Relaxed structures from a DFT study of these cases:
- an O vacancy with added 2 F near the interface of amorphous HfO2 on monolayer WSe2
- an O vacancy near the interface of amorphous HfO2 on monolayer WSe2

They can include metastable forms and reference structures, such as a clean host or a free molecule. Learned potentials proposed many of the starting structures, and made any amorphous part.

A periodic cell (F2H8Hf50O103Se32W16), relaxed in r2SCAN+rVV10:
211
Lattice="13.1978 0 0 0 11.4296 0 0 0 20.1295" pbc="T T T"
Se 6.977 3.461 1.547
Se 8.644 6.349 1.542
Se 2.014 0.593 1.622
Se 5.316 0.632 1.612
Se 8.658 0.605 1.558
Se 11.949 0.609 1.595
Se 3.648 3.438 1.603
Se 0.379 3.462 1.585
Se 10.317 3.457 1.559
Se 2.019 6.336 1.611
Se 5.292 6.328 1.566
Se 11.957 6.313 1.59
Se 0.385 9.184 1.599
Se 3.647 9.226 1.621
Se 7.005 9.213 1.571
Se 10.311 9.195 1.577
W 8.653 2.516 3.21
W 3.658 5.361 3.243
W 6.989 5.38 3.194
W 10.289 5.367 3.219
W 8.649 8.246 3.225
W 5.329 8.257 3.215
W 7.007 11.111 3.241
W 2.006 2.5 3.272
W 5.332 2.543 3.253
W 11.931 2.513 3.259
W 0.372 5.362 3.262
W 2.028 8.241 3.278
W 11.936 8.221 3.254
W 0.375 11.078 3.289
W 3.675 11.102 3.296
W 10.293 11.092 3.253
Se 5.334 6.333 4.839
Se 5.372 0.649 4.938
Se 8.649 0.631 4.908
Se 11.919 0.616 4.941
Se 0.361 3.471 4.937
Se 3.65 3.467 4.909
Se 7.026 3.49 4.862
Se 10.271 3.476 4.903
Se 2.013 6.32 4.912
Se 8.631 6.326 4.865
Se 11.913 6.315 4.923
Se 0.37 9.169 4.949
Se 3.702 9.177 4.935
Se 6.991 9.19 4.891
Se 10.284 9.18 4.919
Se 2.019 0.607 4.962
H 2.781 5.696 7.138
H 5.75 6.727 7.07
O 5.335 3.48 7.219
H 0.397 0.434 7.492
H 8.474 6.832 7.47
O 0.175 10.928 7.629
O 3.463 6.052 7.723
O 0.952 2.167 7.808
O 6.057 6.34 7.903
Hf 5.837 1.757 7.993
O 10.982 2.49 8.028
F 7.922 1.343 8.149
O 8.353 7.572 8.078
O 2.898 9.4 8.1
F 9.147 10.155 8.088
O 4 0.996 8.202
O 1.022 7.752 8.511
O 13.047 5.101 8.582
Hf 12.714 3.204 8.715
Hf 4.964 4.734 8.726
O 11.94 8.798 8.885
O 6.07 11.211 8.892
O 10.657 6.559 9.023
Hf 2.402 1.919 9.105
Hf 2.974 7.578 9.074
Hf 0.675 9.747 9.065
Hf 9.978 8.488 9.184
Hf 4.122 10.474 9.245
O 3.223 3.778 9.267
O 5.029 8.56 9.329
Hf 12.673 6.827 9.542
Hf 6.821 7.449 9.516
O 5.824 2.886 9.62
O 8.826 3.828 9.585
Hf 10.122 2.108 9.708
Hf 7.925 11.141 9.713
O 2.124 11.383 9.658
O 8.039 9.124 9.957
O 9.985 11.397 10.072
O 6.452 5.437 10.167
O 4.045 6.09 10.217
O 0.919 3.031 10.3
O 11.988 1.43 10.396
O 11.308 3.697 10.492
O 2.318 9.067 10.539
Hf 9.885 5.317 10.575
O 1.61 6.368 10.588
O 8.24 1.542 10.76
O 8.709 7.003 10.83
Hf 7.293 3.407 10.944
O 0.007 10.656 10.903
Hf 2.31 4.545 10.987
O 3.113 1.783 11.134
O 13.088 8.118 11.183
O 10.455 8.991 11.187
O 4.281 10.744 11.333
O 11.564 6.146 11.38
Hf 11.329 11.068 11.532
O 6.311 7.834 11.606
O 7.156 10.564 11.612
Hf 1.855 11.216 11.734
Hf 12.718 2.748 11.911
Hf 5.189 6.067 11.913
O 8.857 4.348 12.093
Hf 1.693 7.876 12.089
Hf 8.439 8.759 12.073
O 6.355 1.963 12.303
O 0.88 4.397 12.425
O 3.728 4.667 12.386
Hf 4.473 1.301 12.464
O 6.328 4.487 12.506
O 3.76 7.821 12.496
Hf 5.234 9.355 12.592
O 0.826 1.326 12.714
Hf 11.667 7.699 12.653
O 11.287 1.303 12.782
O 9.383 10.69 12.942
Hf 7.668 0.509 13.116
O 1.439 9.681 13.062
O 3.039 0.207 13.41
O 11.868 3.751 13.483
O 9.755 8.09 13.541
O 11.89 9.704 13.466
O 5.643 11.289 13.577
O 8.596 2.245 13.733
O 0.43 7.32 13.654
O 7.104 8.943 13.695
Hf 7.847 4.216 13.89
O 3.763 2.519 13.992
O 7.984 6.223 14.101
O 5.184 6.314 14.06
Hf 0.115 5.153 14.237
O 11.481 6.238 14.168
Hf 10.55 2.441 14.287
Hf 1.956 1.59 14.494
Hf 4.253 4.408 14.471
O 2.594 5.64 14.586
O 4.735 9.03 14.618
Hf 0.418 9.552 14.826
Hf 10.236 10.049 14.816
O 0.8 3.226 14.899
O 6.229 3.889 15.061
O 9.598 4.252 15.136
Hf 6.625 7.531 15.084
O 7.699 11.335 15.099
Hf 9.767 6.485 15.17
O 10.193 0.684 15.324
Hf 3.425 7.341 15.254
O 1.303 11.29 15.419
Hf 5.631 10.734 15.539
O 1.911 8.588 15.781
O 12.024 10.358 15.877
O 10.233 8.327 15.954
O 11.533 2.589 16.125
O 13.124 5.22 16.262
O 7.95 6.875 16.437
O 5.142 7.108 16.379
O 2.345 2.076 16.511
O 6.069 1.127 16.619
O 4.214 4.03 16.553
O 6.647 9.328 16.57
O 4.023 11.052 16.809
Hf 8.345 0.744 16.915
O 8.14 2.823 16.864
Hf 0.244 3.226 16.934
Hf 6.207 3.381 17.046
Hf 11.431 0.534 17.12
O 10.169 5.801 17.113
O 2.888 6.622 17.068
O 12.732 7.957 17.129
O 9.687 10.547 17.094
Hf 10.091 3.692 17.287
Hf 1.971 0.134 17.418
O 0.115 1.166 17.583
Hf 1.583 7.99 17.867
Hf 10.825 8.803 17.852
O 9.986 1.633 17.99
O 6.457 5.129 18.006
Hf 3.224 3.111 18.118
Hf 12.335 6.074 18.093
O 11.875 4.033 18.231
Hf 4.709 6.469 18.203
Hf 8.175 6.41 18.316
O 1.391 9.946 18.34
Hf 5.098 0.491 18.409
O 1.418 3.732 18.422
O 7.337 0.006 18.498
Hf 7.045 9.392 18.538
O 5.245 2.571 18.646
O 8.83 8.365 18.602
O 11.789 10.476 18.65
O 3.136 1.109 18.803
H 12.742 10.355 18.843
O 8.981 4.532 18.936
O 6.427 7.463 18.893
O 3.571 8.057 18.931
O 0.814 6.572 18.991
O 3.611 4.981 19.148
O 11.105 7.278 19.072
H 4.055 8.887 19.175
O 5.253 10.09 19.173
H 2.691 5.3 19.264
H 8.441 3.953 19.491

A periodic cell (F2H8Hf50O103Se32W16), relaxed in r2SCAN+rVV10:
211
Lattice="13.1978 0 0 0 11.4296 0 0 0 20.1295" pbc="T T T"
Se 6.936 3.492 1.529
Se 5.246 6.361 1.547
Se 8.607 6.383 1.53
Se 1.967 0.633 1.61
Se 8.617 0.644 1.552
Se 11.905 0.647 1.591
Se 5.274 0.663 1.589
Se 0.336 3.494 1.578
Se 3.602 3.465 1.592
Se 10.277 3.49 1.555
Se 1.971 6.367 1.59
Se 11.91 6.354 1.571
Se 0.339 9.219 1.588
Se 6.967 9.248 1.557
Se 10.269 9.233 1.57
Se 3.602 9.259 1.599
W 5.291 2.572 3.236
W 8.606 2.556 3.203
W 0.326 5.399 3.248
W 3.613 5.391 3.224
W 6.945 5.412 3.172
W 10.25 5.404 3.209
W 5.284 8.293 3.194
W 8.605 8.282 3.213
W 11.893 8.255 3.245
W 6.959 11.144 3.226
W 10.25 11.13 3.247
W 1.966 2.536 3.268
W 11.89 2.548 3.256
W 1.986 8.273 3.26
W 0.333 11.113 3.28
W 3.633 11.135 3.273
Se 5.289 6.367 4.814
Se 8.583 6.358 4.847
Se 1.983 0.637 4.95
Se 11.879 0.65 4.935
Se 5.32 0.678 4.915
Se 8.596 0.669 4.899
Se 0.321 3.511 4.931
Se 3.62 3.501 4.904
Se 6.973 3.531 4.851
Se 10.225 3.516 4.894
Se 1.972 6.353 4.896
Se 11.871 6.35 4.914
Se 0.332 9.2 4.936
Se 3.659 9.212 4.917
Se 6.942 9.224 4.874
Se 10.238 9.216 4.909
H 5.81 6.765 7.008
H 2.774 5.797 7.144
O 5.367 3.387 7.259
H 8.505 7.079 7.304
H 0.347 0.382 7.524
O 3.494 6.162 7.678
O 0.13 10.88 7.705
O 0.9 2.093 7.766
O 6.124 6.377 7.839
O 10.928 2.477 7.921
O 8.42 7.758 7.99
Hf 5.774 1.769 8.242
O 2.869 9.411 8.208
O 3.973 0.961 8.273
F 7.902 1.445 8.41
O 13.065 5.062 8.487
O 1.029 7.714 8.533
O 6.149 10.974 8.507
Hf 12.668 3.185 8.624
Hf 4.962 4.797 8.667
O 11.932 8.68 8.934
O 10.689 6.411 9.041
Hf 2.334 1.898 9.101
O 3.152 3.793 9.076
Hf 2.958 7.546 9.148
Hf 0.643 9.693 9.127
Hf 4.174 10.464 9.237
Hf 10.016 8.271 9.32
O 5.005 8.508 9.381
Hf 6.845 7.516 9.463
Hf 10.003 2.055 9.554
O 8.775 3.773 9.625
Hf 12.746 6.716 9.571
O 5.807 3.172 9.696
O 9.764 11.315 9.811
O 2.104 11.396 9.792
O 8.119 9.226 9.872
Hf 7.655 11.197 9.896
O 6.47 5.614 10.148
O 0.834 2.95 10.223
O 4.013 5.986 10.205
O 11.805 1.319 10.323
F 5.713 0.898 10.394
O 11.291 3.62 10.384
Hf 9.921 5.215 10.614
O 1.604 6.252 10.587
O 2.204 9.009 10.621
O 8.803 7.048 10.733
O 13.077 10.571 10.948
O 8.267 1.519 11.022
Hf 7.288 3.398 11.046
Hf 2.413 4.378 10.974
O 3.194 2.158 11.104
O 13.102 8.02 11.226
O 10.488 8.996 11.227
O 11.577 6.064 11.409
O 4.179 10.634 11.356
Hf 11.18 11.079 11.394
O 6.4 7.882 11.593
O 7.07 10.498 11.706
Hf 12.709 2.634 11.85
Hf 1.782 10.965 11.824
Hf 5.216 6.114 11.88
O 8.875 4.347 12.132
Hf 1.702 7.722 12.144
Hf 8.45 8.758 12.092
Hf 4.482 1.288 12.326
O 0.925 4.248 12.382
O 3.781 4.697 12.387
O 3.812 7.787 12.429
O 6.38 4.581 12.512
O 6.348 2.099 12.555
Hf 5.252 9.353 12.613
O 0.818 1.236 12.651
Hf 11.691 7.645 12.687
O 11.3 1.221 12.769
O 9.379 10.679 12.895
Hf 7.65 0.561 13.152
O 1.406 9.493 13.176
O 3.027 0.2 13.313
O 11.835 3.706 13.36
O 9.739 8.036 13.512
O 0.437 7.118 13.641
O 5.624 11.299 13.582
O 7.154 8.934 13.734
O 11.912 9.538 13.659
O 8.648 2.235 13.806
O 3.742 2.481 13.938
Hf 7.86 4.184 13.941
Hf 0.084 5.049 14.148
O 7.994 6.191 14.131
O 5.216 6.33 14.069
O 11.456 6.177 14.168
Hf 10.592 2.399 14.28
Hf 1.944 1.538 14.443
Hf 4.288 4.355 14.418
O 2.663 5.591 14.591
O 4.772 9.01 14.622
O 0.733 3.123 14.836
Hf 10.241 10.039 14.805
Hf 0.359 9.406 15.05
O 6.243 3.895 15.078
Hf 6.649 7.516 15.09
O 7.715 11.362 15.106
O 9.63 4.244 15.154
Hf 9.764 6.473 15.175
O 10.248 0.649 15.32
Hf 3.497 7.277 15.276
O 1.266 11.238 15.419
Hf 5.639 10.735 15.538
O 2.059 8.585 15.794
O 10.194 8.338 15.941
O 11.96 10.311 16.03
O 11.538 2.587 16.128
O 13.173 5.176 16.168
O 5.2 7.114 16.422
O 2.32 2.074 16.474
O 4.233 3.981 16.53
O 7.965 6.857 16.458
O 6.083 1.13 16.631
O 6.681 9.355 16.583
O 4.031 11.062 16.794
Hf 8.325 0.773 16.941
O 8.142 2.853 16.869
Hf 0.273 3.205 16.898
O 12.891 8.005 16.853
Hf 6.206 3.392 17.069
O 10.213 5.827 17.112
O 2.956 6.573 17.093
Hf 11.422 0.567 17.153
O 9.628 10.585 17.151
Hf 10.111 3.716 17.278
Hf 1.97 0.137 17.393
O 0.114 1.173 17.597
Hf 1.687 8.002 17.846
Hf 10.828 8.89 17.802
Hf 12.388 6.111 17.921
O 9.979 1.674 18.003
O 6.464 5.132 18.047
Hf 3.233 3.107 18.09
O 11.918 4.088 18.18
Hf 4.75 6.473 18.24
Hf 8.184 6.426 18.335
O 1.401 9.95 18.315
Hf 5.099 0.492 18.41
O 1.437 3.754 18.381
O 7.33 0.048 18.538
Hf 7.098 9.422 18.536
O 8.885 8.367 18.608
O 5.248 2.57 18.658
O 11.755 10.534 18.714
O 3.135 1.113 18.782
O 9.012 4.557 18.934
O 0.816 6.604 18.898
O 6.474 7.492 18.913
O 3.615 8.081 18.933
H 12.699 10.414 18.93
O 11.283 7.395 18.952
O 3.641 4.963 19.146
H 2.718 5.277 19.237
H 4.12 8.914 19.151
O 5.276 10.082 19.151
H 8.477 3.969 19.485

A periodic cell (F2H8Hf50O103Se32W16), relaxed in HSE06+D3(BJ):
211
Lattice="13.1978 0 0 0 11.4296 0 0 0 20.1295" pbc="T T T"
Se 8.657 6.361 1.547
Se 2.029 0.61 1.617
Se 5.328 0.649 1.612
Se 8.669 0.624 1.554
Se 11.963 0.626 1.588
Se 0.393 3.479 1.583
Se 3.663 3.458 1.603
Se 6.989 3.479 1.55
Se 10.33 3.474 1.56
Se 5.305 6.344 1.572
Se 11.971 6.328 1.59
Se 2.033 6.351 1.612
Se 0.402 9.199 1.598
Se 3.66 9.24 1.619
Se 7.016 9.226 1.573
Se 10.323 9.209 1.574
W 8.663 2.533 3.195
W 11.945 2.528 3.241
W 5.345 2.56 3.238
W 0.387 5.378 3.248
W 3.673 5.378 3.231
W 7.001 5.396 3.184
W 10.303 5.383 3.206
W 11.95 8.237 3.236
W 5.34 8.274 3.202
W 8.662 8.26 3.21
W 7.021 11.126 3.223
W 10.305 11.109 3.231
W 2.021 2.517 3.253
W 2.043 8.257 3.264
W 0.389 11.096 3.269
W 3.687 11.117 3.278
Se 7.036 3.505 4.839
Se 8.645 6.342 4.839
Se 5.349 6.354 4.816
Se 2.03 0.625 4.928
Se 8.664 0.647 4.873
Se 11.931 0.63 4.906
Se 5.383 0.663 4.901
Se 0.377 3.484 4.905
Se 3.664 3.481 4.879
Se 10.285 3.49 4.873
Se 2.027 6.336 4.885
Se 11.927 6.332 4.893
Se 0.383 9.187 4.915
Se 3.715 9.195 4.906
Se 7.005 9.207 4.86
Se 10.298 9.198 4.884
H 2.83 5.734 7.046
H 5.779 6.673 7.052
O 5.306 3.461 7.21
H 0.379 0.412 7.49
H 8.459 6.839 7.455
O 0.17 10.907 7.617
O 3.454 6.035 7.713
O 0.94 2.162 7.811
O 6.064 6.308 7.897
Hf 5.806 1.743 7.984
O 10.98 2.487 8.036
F 7.868 1.302 8.066
O 8.338 7.568 8.067
O 2.896 9.38 8.085
F 9.16 10.146 8.1
O 3.977 0.973 8.194
O 1.007 7.746 8.509
O 13.03 5.098 8.572
Hf 12.708 3.207 8.71
Hf 4.944 4.72 8.717
O 11.921 8.776 8.89
O 6.045 11.211 8.911
O 10.644 6.542 9.015
Hf 2.961 7.567 9.05
Hf 2.389 1.902 9.101
Hf 0.658 9.733 9.061
Hf 9.957 8.46 9.192
Hf 4.105 10.452 9.241
O 3.212 3.755 9.284
O 5.017 8.542 9.304
Hf 12.659 6.819 9.536
Hf 6.803 7.443 9.507
O 5.811 2.889 9.601
O 8.819 3.833 9.581
Hf 10.114 2.112 9.71
Hf 7.917 11.135 9.692
O 2.113 11.361 9.651
O 8.02 9.116 9.948
O 9.966 11.407 10.094
O 6.426 5.431 10.172
O 4.024 6.079 10.202
O 0.906 3.019 10.298
O 11.966 1.421 10.415
O 11.299 3.689 10.495
O 2.317 9.045 10.52
Hf 9.875 5.312 10.567
O 1.589 6.352 10.587
O 8.211 1.555 10.677
O 8.71 7.012 10.809
Hf 7.275 3.399 10.93
O -0.001 10.653 10.897
Hf 2.291 4.537 10.987
O 3.105 1.732 11.126
O 13.076 8.11 11.178
O 10.441 8.995 11.191
O 4.282 10.712 11.334
O 11.547 6.148 11.367
Hf 11.322 11.063 11.532
O 6.289 7.826 11.589
O 7.192 10.565 11.612
Hf 1.848 11.214 11.726
Hf 12.708 2.727 11.915
Hf 5.174 6.055 11.902
O 8.824 4.352 12.074
Hf 1.681 7.863 12.07
Hf 8.44 8.767 12.068
O 6.36 1.928 12.287
O 0.868 4.369 12.43
O 3.712 4.669 12.377
Hf 4.475 1.268 12.453
O 6.297 4.46 12.512
O 3.745 7.806 12.505
Hf 5.219 9.327 12.601
O 0.825 1.315 12.713
Hf 11.664 7.685 12.653
O 11.299 1.279 12.802
O 1.441 9.666 13.046
O 9.381 10.675 12.971
Hf 7.661 0.486 13.134
O 3.03 0.201 13.399
O 11.848 3.73 13.477
O 9.75 8.084 13.547
O 11.9 9.674 13.472
O 0.43 7.263 13.616
O 5.633 11.264 13.577
O 8.601 2.23 13.702
O 7.09 8.92 13.68
Hf 7.846 4.204 13.877
O 3.766 2.507 13.966
O 5.195 6.307 14.048
O 7.982 6.201 14.116
Hf 0.08 5.125 14.229
O 11.465 6.223 14.159
Hf 10.54 2.418 14.295
Hf 1.961 1.595 14.483
Hf 4.286 4.391 14.451
O 2.642 5.607 14.61
O 4.735 9.012 14.627
Hf 0.44 9.574 14.809
Hf 10.26 10.023 14.821
O 0.776 3.204 14.902
O 6.248 3.865 15.064
O 9.585 4.225 15.127
Hf 6.621 7.522 15.084
O 7.67 11.334 15.108
Hf 9.758 6.469 15.176
O 10.177 0.664 15.333
Hf 3.425 7.319 15.254
O 1.327 11.29 15.413
Hf 5.62 10.725 15.548
O 1.879 8.55 15.767
O 12.043 10.366 15.858
O 10.267 8.302 15.96
O 11.514 2.569 16.134
O 13.1 5.202 16.257
O 7.959 6.903 16.435
O 5.143 7.079 16.372
O 2.346 2.065 16.499
O 4.235 3.996 16.538
O 6.072 1.108 16.64
O 6.627 9.325 16.579
O 4.026 11.049 16.821
Hf 8.345 0.719 16.923
O 8.143 2.792 16.876
Hf 0.229 3.214 16.935
Hf 11.427 0.511 17.122
Hf 6.213 3.37 17.051
O 10.13 5.763 17.11
O 2.896 6.636 17.078
O 9.701 10.519 17.082
O 12.72 7.938 17.177
Hf 10.079 3.663 17.305
Hf 1.973 0.137 17.416
O 0.112 1.156 17.573
Hf 1.574 7.982 17.872
Hf 10.811 8.775 17.869
O 9.984 1.602 17.996
O 6.466 5.127 17.989
Hf 3.229 3.105 18.101
Hf 12.337 6.059 18.105
O 11.868 4.017 18.23
Hf 4.711 6.469 18.205
Hf 8.182 6.399 18.308
O 1.391 9.941 18.32
Hf 5.102 0.485 18.419
O 1.423 3.722 18.401
Hf 7.029 9.374 18.548
O 7.345 11.409 18.506
O 5.244 2.563 18.643
O 8.819 8.358 18.614
O 11.799 10.448 18.641
O 3.14 1.111 18.795
H 12.753 10.323 18.803
O 8.968 4.517 18.949
O 6.429 7.444 18.899
O 3.57 8.05 18.944
O 0.811 6.561 18.996
O 3.618 4.97 19.136
O 11.065 7.226 19.065
H 4.05 8.874 19.186
O 5.252 10.087 19.186
H 2.702 5.284 19.253
H 8.432 3.956 19.518

A periodic cell (F2H8Hf50O103Se32W16), relaxed in HSE06+D3(BJ):
211
Lattice="13.1978 0 0 0 11.4296 0 0 0 20.1295" pbc="T T T"
Se 8.67 0.656 1.54
Se 6.991 3.508 1.536
Se 10.333 3.5 1.542
Se 8.658 6.392 1.526
Se 10.326 9.243 1.543
Se 2.035 0.642 1.606
Se 5.329 0.679 1.604
Se 11.969 0.657 1.57
Se 0.399 3.506 1.566
Se 3.666 3.487 1.593
Se 2.036 6.382 1.586
Se 5.305 6.376 1.558
Se 11.971 6.358 1.554
Se 0.411 9.233 1.574
Se 3.664 9.274 1.608
Se 7.019 9.262 1.559
W 2.025 2.548 3.243
W 5.348 2.592 3.227
W 8.666 2.565 3.181
W 11.949 2.558 3.223
W 0.388 5.412 3.222
W 3.671 5.409 3.216
W 7.004 5.426 3.167
W 10.307 5.415 3.18
W 2.046 8.284 3.245
W 5.345 8.307 3.189
W 8.669 8.293 3.185
W 11.954 8.267 3.201
W 10.311 11.138 3.209
W 7.025 11.158 3.212
W 0.393 11.126 3.251
W 3.689 11.147 3.271
Se 7.041 3.539 4.826
Se 5.35 6.384 4.798
Se 8.652 6.376 4.817
Se 7.016 9.235 4.844
Se 10.312 9.224 4.847
Se 2.029 0.655 4.916
Se 5.388 0.695 4.893
Se 8.672 0.676 4.86
Se 11.934 0.658 4.888
Se 0.377 3.522 4.886
Se 3.666 3.517 4.869
Se 10.289 3.527 4.852
Se 2.026 6.365 4.871
Se 11.93 6.367 4.864
Se 0.381 9.212 4.892
Se 3.714 9.222 4.895
H 5.75 6.625 7.027
O 5.309 3.483 7.214
H 2.706 5.694 7.272
H 0.371 0.378 7.522
H 8.36 6.74 7.487
O 3.457 6.085 7.728
F 9.656 9.693 7.695
O 0.155 10.883 7.699
O 0.95 2.156 7.781
O 10.976 2.47 7.926
O 6.046 6.278 7.877
Hf 5.806 1.763 7.966
O 8.277 7.451 8.125
O 3.96 1.008 8.21
F 7.928 1.346 8.224
O 2.776 9.443 8.207
O 13.057 5.078 8.51
Hf 12.685 3.208 8.636
O 1.054 7.662 8.599
Hf 4.945 4.724 8.742
O 11.98 8.651 8.918
O 6.032 11.258 8.885
O 10.633 6.459 8.973
Hf 2.365 1.932 9.111
Hf 3.014 7.58 9.111
Hf 9.956 8.403 9.125
Hf 0.652 9.66 9.093
O 3.142 3.863 9.224
O 5.021 8.674 9.239
Hf 4.076 10.524 9.265
Hf 10.025 2.064 9.547
Hf 12.637 6.754 9.529
Hf 6.718 7.431 9.5
O 5.806 2.859 9.604
O 8.768 3.747 9.572
O 2.113 0.02 9.826
O 8.037 9.166 9.851
Hf 7.777 11.171 9.868
O 9.834 11.319 9.87
O 4.369 6.346 10.115
O 6.512 5.35 10.204
O 0.804 2.917 10.26
O 11.793 1.318 10.387
O 11.261 3.626 10.379
Hf 9.836 5.271 10.522
O 1.872 6.241 10.659
O 2.256 9.065 10.652
O 8.71 7.007 10.8
O 8.247 1.51 10.891
O 13.059 10.54 10.929
Hf 7.243 3.382 10.98
O 3.178 2.158 11.135
Hf 2.289 4.304 11.091
O 13.138 7.945 11.2
O 10.452 8.991 11.165
O 4.328 10.785 11.326
O 11.498 6.084 11.351
Hf 11.163 11.048 11.421
O 6.344 7.866 11.58
O 7.091 10.523 11.667
Hf 1.677 10.971 11.833
Hf 12.608 2.614 11.864
Hf 5.24 6.085 11.929
Hf 8.45 8.705 12.037
O 8.796 4.35 12.066
Hf 1.733 7.715 12.137
O 6.279 1.916 12.297
O 3.76 4.742 12.345
Hf 4.388 1.278 12.408
O 0.812 4.225 12.425
O 3.812 7.826 12.526
O 6.28 4.434 12.576
Hf 11.682 7.631 12.639
Hf 5.265 9.371 12.623
O 0.753 1.231 12.674
O 11.256 1.202 12.814
O 9.369 10.685 12.899
Hf 7.62 0.518 13.14
O 1.351 9.482 13.182
O 2.945 0.167 13.334
O 11.737 3.685 13.378
O 9.744 8.069 13.506
O 0.433 7.033 13.582
O 11.909 9.526 13.628
O 5.595 11.294 13.62
O 8.569 2.241 13.735
O 7.135 8.934 13.68
Hf 7.872 4.23 13.902
O 3.687 2.489 13.957
O 7.993 6.228 14.11
O 11.411 6.188 14.136
O 5.262 6.33 14.076
Hf 13.166 5.031 14.16
Hf 10.511 2.374 14.298
Hf 4.354 4.343 14.412
Hf 1.882 1.538 14.463
O 2.769 5.567 14.62
O 4.812 9.01 14.653
Hf 10.251 10.023 14.766
O 0.667 3.109 14.856
Hf 0.354 9.42 15.048
O 6.296 3.867 15.095
Hf 6.65 7.559 15.1
O 7.672 11.368 15.111
O 9.59 4.236 15.151
Hf 9.744 6.492 15.179
Hf 3.52 7.28 15.264
O 10.16 0.642 15.358
O 1.254 11.238 15.445
Hf 5.631 10.743 15.574
O 2.036 8.558 15.771
O 10.184 8.352 15.938
O 11.939 10.347 15.976
O 11.493 2.575 16.133
O 13.126 5.177 16.17
O 7.965 6.87 16.449
O 5.21 7.108 16.42
O 2.297 2.072 16.471
O 4.264 3.944 16.506
O 6.688 9.366 16.604
O 6.085 1.129 16.666
O 4.027 11.079 16.826
O 8.151 2.829 16.901
Hf 0.237 3.205 16.917
O 12.871 8.02 16.859
Hf 8.324 0.757 16.951
Hf 6.223 3.39 17.085
O 10.195 5.814 17.098
O 2.971 6.601 17.095
Hf 11.4 0.555 17.169
O 9.63 10.587 17.219
Hf 10.096 3.704 17.297
Hf 1.963 0.156 17.413
O 0.093 1.181 17.601
Hf 1.681 8.006 17.834
Hf 10.799 8.887 17.812
Hf 12.375 6.119 17.927
O 9.979 1.668 18.028
O 6.46 5.144 18.041
Hf 3.234 3.117 18.069
O 11.905 4.091 18.186
Hf 4.746 6.493 18.243
Hf 8.17 6.429 18.331
O 1.393 9.953 18.3
Hf 5.101 0.504 18.438
O 1.44 3.767 18.356
O 7.322 0.044 18.559
O 8.867 8.361 18.619
Hf 7.088 9.429 18.568
O 5.24 2.58 18.663
O 11.799 10.501 18.686
O 3.131 1.139 18.785
H 12.75 10.364 18.846
O 9 4.571 18.945
O 0.806 6.618 18.884
O 11.252 7.381 18.947
O 6.469 7.493 18.922
O 3.605 8.092 18.942
O 3.645 4.965 19.13
H 2.726 5.274 19.224
H 4.105 8.92 19.16
O 5.27 10.089 19.168
H 8.484 3.998 19.521
